Relaxed structures: amorphous Si94Ti6 oxynitride with 9% N

A learned potential made each cell by melting and quenching, and set its density. DFT then relaxed only the atoms.

A cell of the glass (N4O48Si25Ti2), relaxed in r2SCAN:
79
Lattice="10.4635 0 0 0 10.4635 0 0 0 10.4635" pbc="T T T"
O 8.186 1.609 0.108
N 7.65 8.078 0.162
Si 9.091 4.639 0.59
O 3.043 6.286 1.047
Si 3.61 7.793 1.23
O 10.159 5.663 1.273
O 5.202 7.658 1.302
Si 2.727 4.746 1.353
Si 1.196 0.591 1.474
O 10.329 1.52 1.59
Si 8.762 1.949 1.593
O 3.982 3.749 1.611
Si 6.727 8.162 1.603
O 2.563 1.447 1.678
O 8.67 3.567 1.714
O 6.621 9.709 1.979
O 5.23 1.472 2.068
Si 3.855 2.251 2.285
O 0.998 9.924 2.627
O 7.837 1.329 2.721
O 7.386 7.18 2.729
O 3.032 8.372 2.655
N 1.722 4.7 2.827
Si 0.308 5.78 2.807
Si 6.365 0.568 2.904
O 0.695 7.317 3.187
Si 1.616 8.654 3.43
O 9.477 5.323 3.749
O 3.43 2.669 3.803
Si 2.574 3.979 4.205
Ti 7.56 6.26 4.311
N 5.873 0.31 4.406
O 6.011 5.335 4.419
O 3.508 5.079 4.981
O 1.688 9.052 5.044
O 1.62 3.442 5.43
Ti 9.513 4.315 5.417
O 9.212 2.424 5.476
O 7.299 7.529 5.537
Si 4.976 5.207 5.676
O 0.506 5.642 5.837
O 8.084 5.041 5.894
Si 6.091 0.2 5.982
O 0.011 0.222 6.353
Si 9.134 1.126 6.393
O 7.717 0.411 6.461
O 5.064 6.579 6.542
Si 1.033 9.394 6.522
Si 1.296 4.524 6.627
O 5.248 3.953 6.679
O 5.675 9.228 6.675
Si 6.214 7.717 6.77
O 5.226 1.294 6.881
O 0.143 8.105 6.951
O 10.37 3.84 7.303
Si 5.246 2.674 7.672
O 2.363 4.617 7.814
O 1.99 9.66 7.885
O 9.107 1.735 8.158
N 6.859 7.595 8.356
Si 10.057 7.946 8.461
O 6.628 2.639 8.586
Si 10.263 2.909 8.621
O 3.988 2.808 8.731
O 9.052 9.224 8.672
O 1.313 2.377 8.799
O 9.264 6.581 8.812
Si 2.542 3.471 8.99
O 6.88 0.034 9.061
Si 7.603 1.479 9.111
Si 7.505 9.014 9.184
O 0.822 8.019 9.504
Si 1.889 9.238 9.514
Si 7.793 6.708 9.556
O 9.749 3.771 9.839
O 2.177 4.154 10.397
O 7.746 5.336 10.42
O 3.175 8.679 10.368
O 1.277 10.443 10.426

A cell of the glass (N6O47Si26Ti2), relaxed in r2SCAN:
81
Lattice="10.5542 0 0 0 10.5542 0 0 0 10.5542" pbc="T T T"
O 5.791 2.395 0.084
O 1.687 8.852 0.129
O 1.426 4.833 0.211
O 6.887 4.968 0.211
Si 2.661 3.758 0.304
O 8.494 0.579 0.667
N 4.184 4.531 0.707
Si 5.819 3.838 0.813
O 6.413 9.111 0.935
Si 4.425 6.237 0.958
O 9.419 4.611 1.109
O 2.185 2.631 1.418
Si 1.321 1.253 1.506
Si 7.877 4.843 1.55
O 3.212 7.052 1.611
Si 1.177 9.078 1.682
O 10.152 9.413 1.701
Si 9.24 0.164 2.035
O 5.479 6.214 2.14
O 6.825 3.681 2.151
N 2.153 10.455 2.205
O 10.399 1.345 2.264
Si 6.447 9.591 2.522
O 7.941 6.094 2.603
O 1.237 7.861 2.758
O 5.057 10.444 2.829
Si 2.746 7.39 3.131
Si 6.543 6.655 3.216
N 7.987 10.231 3.164
Si 3.468 10.338 3.329
O 6.434 8.236 3.428
O 3.414 8.738 3.8
O 2.902 6.067 4.023
O 3.131 1.01 4.391
O 8.752 3.137 4.528
O 6.067 5.935 4.535
Si 8.36 9.764 4.89
O 9.388 8.465 5.118
O 0.695 1.859 5.199
O 2.502 3.644 5.23
O 9.075 0.564 5.446
Si 2.308 2.02 5.437
Si 2.635 5.274 5.435
Si 9.661 2.071 5.465
O 9.012 5.609 5.596
Si 8.343 4.126 5.814
O 7.028 9.509 5.836
O 1.29 6.069 6.004
Ti 10.082 6.965 6.046
Si 5.694 5.611 6.05
O 4.092 5.332 6.234
O 6.796 4.406 6.33
O 4.011 9.393 6.738
N 9.266 3.069 6.826
O 5.955 6.98 6.892
N 2.8 1.434 6.987
Ti 5.76 8.771 6.978
Si 2.955 10.324 7.54
O 9.524 7.343 7.721
O 1.557 9.638 8.131
O 5.136 2.177 8.187
Si 3.555 1.881 8.512
Si 9.153 2.953 8.496
O 5.941 8.978 8.75
O 7.579 3.137 8.878
O 9.604 1.454 8.951
O 7.171 0.614 9.072
N 3.396 0.291 9.173
Si 6.418 2.051 9.169
O 10.014 4.145 9.176
Si 9.178 7.72 9.279
O 2.871 3.048 9.402
O 9.294 9.368 9.373
Si 8.679 0.305 9.638
Si 1.895 10.146 9.702
O 7.681 7.435 9.834
O 10.137 6.684 10.127
Si 6.262 8.177 10.134
O 5.038 7.118 10.297
Si 10.396 5.094 10.435
O 1.062 0.758 10.508

A cell of the glass (N4O48Si26Ti), relaxed in r2SCAN:
79
Lattice="10.4879 0 0 0 10.4879 0 0 0 10.4879" pbc="T T T"
O 7.085 3.187 0.13
Si 7.307 9.886 0.084
O 3.085 10.415 0.142
Si 10.093 5.055 0.402
O 6.418 0.633 0.723
Ti 10.054 8.338 0.712
O 4.474 7.382 0.805
O 2.624 3.43 0.901
Si 1.745 10.048 1.023
O 9.988 6.528 1.079
Si 6.938 2.077 1.287
N 8.595 9.606 1.257
O 10.084 3.761 1.426
O 1.181 8.647 1.646
O 8.319 1.678 2.075
O 3.668 5.417 2.237
O 1.648 0.595 2.312
O 5.873 2.693 2.307
Si 4.429 6.819 2.323
Si 2.773 4.107 2.384
Si 8.541 0.155 2.667
O 5.956 6.572 2.896
Si 10.446 3.653 3.017
O 1.335 4.577 3.011
O 3.546 3.066 3.376
O 3.675 7.746 3.447
O 9.923 0.038 3.505
Si 5.137 2.965 3.704
O 8.994 4.057 3.658
Si 0.874 0.733 3.802
O 7.371 10.454 3.805
N 0.595 2.426 4.162
O 5.605 4.409 4.285
Si 6.169 5.932 4.386
O 5.051 9.597 4.508
O 5.504 1.719 4.7
Si 6.165 0.219 4.86
Si 4.314 8.213 4.888
O 7.691 5.83 4.972
O 1.596 10.416 5.083
Si 8.555 4.443 5.183
O 5.306 6.963 5.343
Si 0.803 3.309 5.708
O 10.06 4.412 5.856
O 7.509 3.482 6.012
O 2.248 3.999 6.078
N 3.343 8.518 6.303
O 6.576 10.447 6.424
Si 2.004 9.668 6.518
O 4.825 3.987 6.808
O 0.578 2.255 6.88
Si 6.343 3.483 7.186
Si 3.321 4.458 7.233
O 0.753 8.867 7.282
O 3.152 6.064 7.401
N 2.318 0.364 7.83
Si 3.696 7.538 7.762
O 6.231 2.033 7.87
Si 6.305 0.427 7.967
Si 0.943 1.385 8.16
O 10.091 0.449 8.276
O 6.883 4.499 8.298
O 5.109 7.265 8.577
O 4.885 10.372 8.586
O 3.025 3.834 8.711
Si 0.029 9.423 8.662
O 2.981 8.5 8.882
Si 3.35 10.103 9.028
O 7.457 10.395 8.999
O 9.599 8.291 9.353
O 1.172 2.247 9.513
Si 7.277 4.599 9.847
Si 1.961 3.616 9.919
O 8.843 4.932 9.895
O 0.96 4.89 9.997
Si 5.624 7.219 10.134
O 0.7 9.857 10.191
O 6.373 5.809 10.434
O 6.592 8.46 10.421

A cell of the glass (N4O48Si25Ti2), relaxed in r2SCAN:
79
Lattice="10.4635 0 0 0 10.4635 0 0 0 10.4635" pbc="T T T"
Si 4.018 1.156 0.048
Si 10.295 8.969 0.035
O 4.787 10.237 0.416
O 2.83 6.674 0.59
O 6.751 8.389 0.566
O 9.004 9.944 0.575
O 1.005 8.476 1.006
O 3.028 1.452 1.272
Si 5.67 9.296 1.391
Si 1.721 7.15 1.667
O 2.054 3.853 1.874
N 0.417 6.027 2.017
O 4.79 8.148 2.104
O 6.665 10.259 2.245
O 9.188 8.178 2.344
Si 2.776 2.505 2.442
Si 0.869 4.522 2.752
Ti 8.356 9.769 2.811
O 10.215 3.35 2.991
Si 9.677 6.806 3.006
O 9.576 0.68 3.1
O 4.167 3.01 3.103
O 8.468 5.754 3.184
N 2.494 7.384 3.209
O 1.709 1.723 3.393
Si 4.213 7.289 3.364
O 4.477 5.671 3.523
Si 0.095 1.87 3.623
O 6.471 4.132 3.953
Si 4.847 4.161 4.027
O 1.497 4.984 4.211
O 7.618 8.886 4.222
Si 7.638 5.147 4.434
O 0.026 7.133 4.411
Si 1.58 6.605 4.479
O 5.018 7.99 4.601
Si 6.579 7.997 5.09
O 10.395 1.861 5.218
O 7.031 6.438 5.208
O 8.674 4.293 5.337
O 4.396 3.737 5.532
O 2.379 6.899 5.849
O 6.642 8.733 6.497
O 4.153 1.199 6.655
Si 10.031 1.301 6.661
O 9.906 10.141 6.779
Si 4.146 2.842 6.852
Si 8.855 3.881 6.879
O 8.796 2.256 7.135
Si 2.229 7.721 7.237
N 2.362 9.465 7.224
O 2.695 3.224 7.497
O 10.294 4.343 7.478
O 0.887 1.387 7.604
O 7.687 4.727 7.629
O 0.615 7.839 7.55
Si 3.647 0.031 7.73
Si 0.659 9.489 7.687
O 5.257 3.287 7.954
Si 6.299 8.728 8.045
O 4.853 9.481 8.165
O 3.161 7.004 8.367
Si 1.911 2.226 8.526
O 6.636 7.231 8.632
O 7.366 9.695 8.847
N 3.08 1.039 9.076
Si 0.174 4.482 9.075
Ti 7.623 5.652 9.145
O 1.273 5.616 9.32
O 0.462 9.799 9.278
O 0.954 3.09 9.525
Si 5.122 3.773 9.496
Si 2.813 5.977 9.588
O 3.808 4.716 9.652
O 9.243 4.932 9.77
O 9.17 7.877 9.89
O 6.388 4.662 9.981
Si 7.955 8.97 10.15
O 5.023 2.438 10.412

A cell of the glass (N6O47Si26Ti2), relaxed in r2SCAN:
81
Lattice="10.5542 0 0 0 10.5542 0 0 0 10.5542" pbc="T T T"
O 7.337 7.602 0.088
Si 7.03 3.842 0.37
O 0.005 2.703 0.543
O 3.479 6.819 0.554
Si 8.416 8.652 0.674
O 2.562 9.211 0.939
Si 6.003 10.178 0.865
O 7.988 2.674 1.004
Si 2.589 5.545 1.024
O 5.093 8.861 0.977
O 9.635 7.863 1.375
Si 3.711 8.165 1.407
O 6.025 4.356 1.545
O 5.255 0.834 1.645
O 1.116 5.964 1.632
O 7.454 9.704 1.58
Si 9.456 2.655 1.751
O 3.511 4.724 2.132
Si 0.066 7.008 2.342
O 9.725 1.389 2.731
O 9.512 3.878 2.804
Si 4.992 4.366 2.819
N 3.724 7.646 3.066
O 1.043 8.017 3.131
Si 5.038 1.21 3.233
O 4.99 2.83 3.406
O 9.651 6.307 3.433
O 6.523 7.989 3.387
O 9.283 9.654 3.674
O 3.653 0.598 3.85
Ti 7.434 9.528 3.798
O 6.324 0.456 3.902
Si 5.173 7.222 3.925
Si 10.018 0.506 4.069
Si 9.458 4.838 4.101
N 5.485 5.506 4.126
Si 2.309 7.719 4.09
O 1.053 0.58 4.434
Si 2.526 0.054 4.899
O 8.045 4.732 4.908
O 2.411 9.016 5.016
O 0.157 4.572 5.132
O 2.07 6.419 5.053
O 9.199 0.913 5.449
O 4.885 7.97 5.358
Si 6.657 5.341 5.562
N 7.533 9.26 5.735
Si 0.955 5.7 6.027
N 7.042 6.868 6.291
Si 6.139 8.363 6.319
O 3.012 0.402 6.423
O 10.344 6.79 6.372
Si 8.472 10.478 6.54
O 6.116 4.363 6.799
Ti 8.826 7.599 6.915
O 1.657 5.115 7.387
N 9.464 9.442 7.452
N 5.447 9.455 7.473
O 7.531 0.789 7.572
Si 3.976 10.444 7.62
O 4.874 1.19 8.103
Si 6.203 0.259 8.319
O 3.969 4.262 8.32
Si 5.583 4.463 8.363
Si 2.369 4.307 8.64
O 8.616 6.84 8.555
O 1.543 2.908 8.794
O 6.071 5.936 8.932
O 3.209 9.859 8.912
O 10.287 1.029 8.986
Si 10.037 9.962 8.957
O 6.233 3.453 9.522
O 0.829 9.222 9.478
Si 7.494 6.358 9.619
O 6.376 0.033 9.915
Si 0.76 1.952 9.853
O 8.954 9.641 10.108
Si 2.133 9.935 10.112
O 2.247 4.852 10.164
O 1.836 0.923 10.508
O 8.003 5.079 10.488

A cell of the glass (N4O48Si26Ti), relaxed in r2SCAN:
79
Lattice="10.4879 0 0 0 10.4879 0 0 0 10.4879" pbc="T T T"
O 0.84 3.01 0.131
Si 2.259 3.859 0.112
O 8.651 9.381 0.395
Si 0.66 1.468 0.514
Si 5.726 0.064 0.698
N 2.074 5.452 0.695
O 9.924 5.877 0.744
O 9.502 1.258 0.95
Si 8.361 6.159 0.995
Si 7.55 8.33 1.013
O 4.293 0.643 1.101
O 6.933 1.069 1.147
O 3.259 3.039 1.101
Si 3.627 6.068 1.107
O 7.595 4.799 1.382
O 3.744 7.653 1.449
N 6.087 9.069 1.506
O 1.712 1.005 1.62
Si 0.74 5.763 1.71
Si 3.229 1.611 1.812
Si 8.198 1.298 2.113
O 8.185 7.348 2.15
O 3.989 5.295 2.48
Si 4.828 8.331 2.465
O 0.957 7.134 2.571
O 0.54 4.535 2.779
O 8.054 2.69 2.852
Si 7.602 4.254 2.915
O 8.579 0.134 3.128
O 4.021 9.44 3.325
O 3.532 1.614 3.375
O 5.463 7.175 3.422
O 6.178 4.512 3.585
Si 5.001 5.618 3.685
O 8.703 5.039 3.76
O 9.62 8.354 4.043
Si 0.495 7.496 4.1
Si 3.905 0.293 4.24
Si 10.23 4.741 4.204
Si 9.157 9.834 4.45
O 5.385 0.571 4.799
O 0.322 6.098 4.872
O 1.554 8.4 4.921
O 0.028 0.081 4.976
O 4.274 5.477 5.099
O 10.339 3.498 5.191
O 2.735 0.154 5.341
O 7.957 9.735 5.517
Si 1.351 9.852 5.613
Ti 6.38 10.422 6.142
Si 4.442 4.72 6.524
O 3.335 3.526 6.598
O 5.946 4.175 6.667
Si 9.858 3.706 6.779
O 6.875 1.362 7.019
N 8.674 4.813 6.971
O 5.158 9.53 7.156
O 1.104 9.749 7.218
O 9.411 2.183 7.291
O 0.825 3.93 7.516
Si 2.232 3.21 7.736
Si 7.219 4.566 7.672
O 4.104 5.794 7.703
O 2.063 1.604 7.933
Si 8 1.94 8.027
Si 1.709 0.123 8.443
O 6.539 5.769 8.553
O 7.348 3.237 8.717
Si 4.634 9.39 8.678
Si 5.062 6.269 8.927
O 3.091 9.887 8.927
O 8.279 0.707 9.066
O 2.857 3.754 9.131
O 4.841 7.863 9.114
O 5.639 10.303 9.597
N 0.496 0.295 9.739
Si 9.312 0.094 10.077
O 4.615 5.669 10.38
O 7.578 7.109 10.391
